Relaxed surfaces of Y2MgSe4 (Fd-3m)

Miller indices refer to the conventional cell with roughly a = 11.6 Å. A slab's termination, or an adsorbate's site, needn't be the most stable one. Unless it was free, the lattice is the bulk crystal's, which may come from another functional.

A (100) slab (8 Mg, 32 Se and 16 Y atoms), relaxed in r2SCAN with the first 26 atoms held:
56
Lattice="8.2277 0 0 0 16.4553 0 0 0 26.9357" pbc="T T F"
Se 4.114 0.071 11.963
Y 2.057 2.057 12.013
Y 6.171 2.057 12.013
Se 4.114 4.043 11.963
Se 4.114 8.298 11.963
Y 2.057 10.285 12.013
Y 6.171 10.285 12.013
Se 4.114 12.271 11.963
Se 0 0.071 12.063
Se 0 4.043 12.063
Se 0 8.298 12.063
Se 0 12.271 12.063
Mg 4.114 6.171 13.468
Mg 4.114 14.398 13.468
Y 0 0 14.922
Se 1.986 2.057 14.872
Se 6.241 2.057 14.872
Y 0 4.114 14.922
Y 0 8.228 14.922
Se 1.986 10.285 14.872
Se 6.241 10.285 14.872
Y 0 12.341 14.922
Se 1.986 6.171 14.972
Se 6.241 6.171 14.972
Se 1.986 14.398 14.972
Se 6.241 14.398 14.972
Se 1.971 6.176 8.88
Se 6.254 6.177 8.884
Se 2.203 14.399 8.959
Se 6.028 14.399 8.963
Se 2.143 2.226 9.133
Se 6.084 2.228 9.131
Se 6.082 10.12 9.145
Se 2.138 10.121 9.157
Y 4.116 12.393 9.229
Y 4.115 16.416 9.233
Y 4.112 4.225 9.255
Y 4.112 8.115 9.252
Mg 8.224 4.261 9.476
Mg 0 8.055 9.469
Mg 0.003 14.421 10.387
Mg 4.389 10.282 16.519
Mg 4.126 2.06 16.57
Y 2.05 6.128 17.701
Y 6.036 6.246 17.689
Mg 1.619 10.297 17.713
Y 6.034 14.327 17.689
Y 2.043 14.444 17.703
Se 8.116 4.407 17.76
Se 0.009 8.232 17.784
Se 8.226 12.345 17.794
Se 8.11 16.162 17.771
Se 4.107 4.289 17.982
Se 3.884 8.303 18.042
Se 3.869 12.259 18.041
Se 4.101 16.283 17.981

A (111) slab (8 Mg, 32 Se and 16 Y atoms), relaxed in r2SCAN:
56
Lattice="8.2277 0 0 0 14.2507 0 0 0 28.7357" pbc="T T F"
Y 2.057 1.177 8.115
Se 4.223 9.503 9.242
Se 8.118 9.503 9.242
Se 0.03 2.311 9.33
Se 4.084 2.311 9.33
Se 6.171 5.903 9.274
Se 2.057 13.11 9.349
Se 2.057 5.874 9.417
Se 6.171 13.129 9.507
Mg 2.057 10.45 9.898
Mg 6.171 3.715 10.412
Y 4.156 7.163 10.743
Y 8.185 7.163 10.743
Y 6.171 10.641 10.858
Y 2.057 3.67 11.016
Y 4.183 14.171 11.096
Y 8.159 14.171 11.096
Se 2.057 1.207 12.508
Se 6.171 8.288 12.486
Se 4.129 4.757 12.6
Se 8.213 4.757 12.6
Se 2.057 8.278 12.563
Se 6.171 1.215 12.67
Se 4.166 11.882 12.728
Se 8.175 11.882 12.728
Mg 6.171 3.611 13.747
Mg 2.057 10.633 13.726
Y 2.057 6.057 14.263
Y 6.171 12.943 14.473
Mg 2.057 1.139 14.988
Mg 6.171 8.368 15.01
Se 0.052 7.118 16.007
Se 4.061 7.118 16.007
Se 2.057 3.535 16.065
Se 0.015 14.244 16.135
Se 4.099 14.244 16.135
Se 6.171 3.543 16.228
Se 2.057 10.713 16.249
Se 6.171 10.723 16.172
Y 0.069 4.83 17.64
Y 4.045 4.83 17.64
Y 6.171 1.08 17.72
Y 2.057 8.36 17.878
Y 0.043 11.838 17.992
Y 4.071 11.838 17.992
Mg 2.057 1.036 18.324
Mg 6.171 8.551 18.837
Se 2.057 5.872 19.228
Se 6.171 13.127 19.319
Se 4.144 2.439 19.406
Se 8.198 2.439 19.406
Se 6.171 5.891 19.386
Se 0.109 9.498 19.493
Se 4.004 9.498 19.493
Se 2.057 13.098 19.462
Y 6.171 3.573 20.621

A (100) slab (4 Mg, 16 Se and 8 Y atoms), relaxed in r2SCAN with the first 14 atoms held:
28
Lattice="8.2277 0 0 0 8.2277 0 0 0 25.5311" pbc="T T F"
Mg 2.057 0 10.559
Y 6.171 2.057 12.013
Se 4.184 4.114 11.963
Se 8.157 4.114 11.963
Y 6.171 6.171 12.013
Se 4.184 0 12.063
Se 8.157 0 12.063
Mg 2.057 4.114 13.468
Y 0 0 14.922
Y 4.114 0 14.922
Se 6.171 1.986 14.872
Se 6.171 6.241 14.872
Se 2.057 1.986 14.972
Se 2.057 6.241 14.972
Se 2.057 2.091 8.944
Se 2.057 6.137 8.944
Se 6.171 2.353 8.979
Se 6.171 5.875 8.979
Y 0.198 4.114 9.282
Y 3.916 4.114 9.282
Mg 6.171 0 9.482
Mg 6.171 4.114 16.724
Se 0.133 0 17.66
Se 3.98 0 17.66
Y 2.057 2.085 17.732
Y 2.057 6.142 17.732
Se 0.136 4.114 17.988
Se 3.977 4.114 17.988

A (310) slab (12 Mg, 48 Se and 24 Y atoms), relaxed in r2SCAN with the first 28 atoms held:
84
Lattice="11.6357 0 0 0 18.3976 0 0 0 25.5134" pbc="T T F"
Se 2.859 3.743 11.33
Se 2.959 12.941 11.33
Se 8.777 3.616 11.393
Y 0 3.68 11.361
Se 8.677 12.815 11.393
Y 5.818 12.878 11.361
Se 0.05 6.408 12.218
Se 5.768 15.606 12.218
Mg 4.363 1.84 12.281
Y 2.909 6.439 12.281
Se 5.768 6.471 12.344
Mg 1.454 11.039 12.281
Y 2.909 15.638 12.281
Se 0.05 15.67 12.344
Y 0 0 13.201
Se 8.777 0.063 13.169
Se 2.959 9.136 13.232
Y 5.818 9.199 13.201
Se 8.677 9.262 13.169
Se 2.859 18.334 13.232
Se 11.586 2.728 14.058
Y 8.727 2.76 14.121
Mg 10.181 7.359 14.121
Se 5.868 11.927 14.058
Y 8.727 11.958 14.121
Mg 7.272 16.558 14.121
Se 5.868 2.791 14.184
Se 11.586 11.99 14.184
Se 3.142 2.046 7.459
Se 2.676 11.244 7.459
Se 8.354 1.608 7.612
Se 9.1 10.807 7.612
Y 5.873 2.312 8.101
Y 11.58 11.511 8.101
Se 5.648 4.957 8.529
Se 0.17 14.156 8.529
Y 2.886 4.58 8.687
Se 0.115 4.652 8.728
Y 2.932 13.779 8.687
Se 5.703 13.851 8.728
Mg 2.097 0.471 9.095
Mg 3.721 9.67 9.095
Se 2.729 7.358 9.521
Se 8.757 7.409 9.471
Se 3.088 16.557 9.521
Se 8.696 16.608 9.471
Y 11.452 7.245 9.627
Y 6.001 16.444 9.627
Y 8.766 0.889 10.176
Y 8.688 10.088 10.176
Mg 7.319 5.562 10.378
Mg 10.135 14.761 10.378
Se 5.843 0.842 10.457
Se 0.034 0.953 10.521
Se 11.61 10.04 10.457
Se 5.784 10.152 10.521
Se 8.727 5.458 15.105
Y 5.847 5.561 15.137
Se 2.995 5.65 15.071
Se 8.726 14.657 15.105
Se 2.823 14.849 15.071
Y 11.606 14.76 15.137
Y 2.737 8.399 15.849
Y 3.08 17.598 15.849
Mg 1.652 3.73 16.04
Se 5.637 8.313 15.991
Mg 4.166 12.929 16.04
Se 0.181 17.512 15.991
Se 11.627 8.262 16.156
Se 5.826 17.461 16.156
Mg 11.219 1.528 16.681
Y 5.762 1.822 16.72
Mg 6.235 10.727 16.681
Y 0.056 11.02 16.72
Se 8.636 1.699 16.799
Se 8.817 10.898 16.799
Se 2.998 1.716 16.994
Se 2.82 10.915 16.994
Y 8.924 4.309 17.557
Y 8.529 13.508 17.557
Se 6.171 4.437 17.777
Se 11.283 13.636 17.777
Se 11.601 3.727 17.959
Se 5.852 12.926 17.959

A (311) slab (6 Mg, 24 Se and 12 Y atoms), relaxed in r2SCAN with the first 18 atoms held:
42
Lattice="8.2277 0 0 -4.1138 13.644 0 0 0 25.8248" pbc="T T F"
Se 2.057 4.426 11.188
Se 0.071 11.185 11.158
Se 4.043 11.185 11.158
Se 6.171 4.384 11.279
Mg 2.057 1.861 11.642
Y 0 6.202 12.081
Y 4.114 6.202 12.081
Y 2.057 13.024 12.081
Mg -2.057 10.543 12.519
Se 2.057 8.02 12.882
Se -0.071 1.219 13.003
Se 4.184 1.219 13.003
Se -2.057 7.977 12.973
Y 6.171 3.101 13.835
Se -0.071 4.983 14.667
Se 4.184 4.983 14.667
Se 2.057 11.869 14.697
Se -2.057 11.826 14.787
Se 0.12 3.908 7.416
Se -2.065 10.826 7.503
Se 2.024 10.78 7.857
Y 1.718 5.532 8.676
Mg -2.2 8.679 8.747
Y -0.097 12.432 8.72
Y 4.162 12.409 8.69
Se 2.005 0.676 9.329
Se 3.946 7.297 9.324
Se 6.174 0.593 9.4
Mg 7.169 2.94 9.358
Se -0.023 7.495 9.481
Y 2.064 9.347 10.253
Mg 2.237 9.294 15.295
Mg 2.047 3.784 15.37
Y 0.01 0.123 15.531
Y -2.055 6.934 15.558
Y 4.118 0.006 15.864
Se 6.227 1.82 16.313
Se 0.132 8.333 16.48
Se 1.993 1.708 16.638
Se 4.367 8.672 16.677
Y -1.597 10.341 17.054
Se -0.287 12.302 18.198

A (100) slab (8 Mg, 32 Se and 16 Y atoms), relaxed in r2SCAN:
56
Lattice="8.2277 0 0 0 16.4553 0 0 0 27.0355" pbc="T T F"
Se 0 12.463 7.543
Se 0 16.334 7.543
Se 4.114 12.497 7.813
Se 4.114 16.3 7.813
Y 2.03 14.398 7.939
Y 6.198 14.398 7.939
Mg 0 1.287 9.567
Mg 0 11.054 9.567
Se 2.156 6.171 10.378
Se 6.072 6.171 10.378
Y 4.114 0.043 10.546
Y 4.114 12.298 10.546
Se 2.159 2.142 10.649
Se 6.069 2.142 10.649
Se 2.159 10.2 10.649
Se 6.069 10.2 10.649
Se 2.117 14.398 10.727
Se 6.111 14.398 10.727
Y 4.114 4.27 10.798
Y 4.114 8.071 10.798
Mg 0 6.171 11.813
Mg 0 14.398 12.212
Se 4.114 0.125 13.474
Y 2.057 2.077 13.518
Y 6.171 2.077 13.518
Se 0 4.084 13.484
Se 0 8.258 13.484
Y 2.057 10.265 13.518
Y 6.171 10.265 13.518
Se 4.114 12.216 13.474
Se 0 0.125 13.561
Se 4.114 4.084 13.552
Se 4.114 8.258 13.552
Se 0 12.216 13.561
Mg 4.114 14.398 14.823
Mg 4.114 6.171 15.222
Y 0 4.27 16.237
Y 0 8.071 16.237
Se 1.997 14.398 16.309
Se 6.231 14.398 16.309
Se 1.955 2.142 16.387
Se 6.273 2.142 16.387
Se 1.955 10.2 16.387
Se 6.273 10.2 16.387
Y 0 0.043 16.49
Y 0 12.298 16.49
Se 1.958 6.171 16.658
Se 6.27 6.171 16.658
Mg 4.114 1.287 17.469
Mg 4.114 11.054 17.469
Y 2.084 14.398 19.097
Y 6.144 14.398 19.097
Se 0 12.497 19.222
Se 0 16.3 19.222
Se 4.114 12.463 19.493
Se 4.114 16.334 19.493
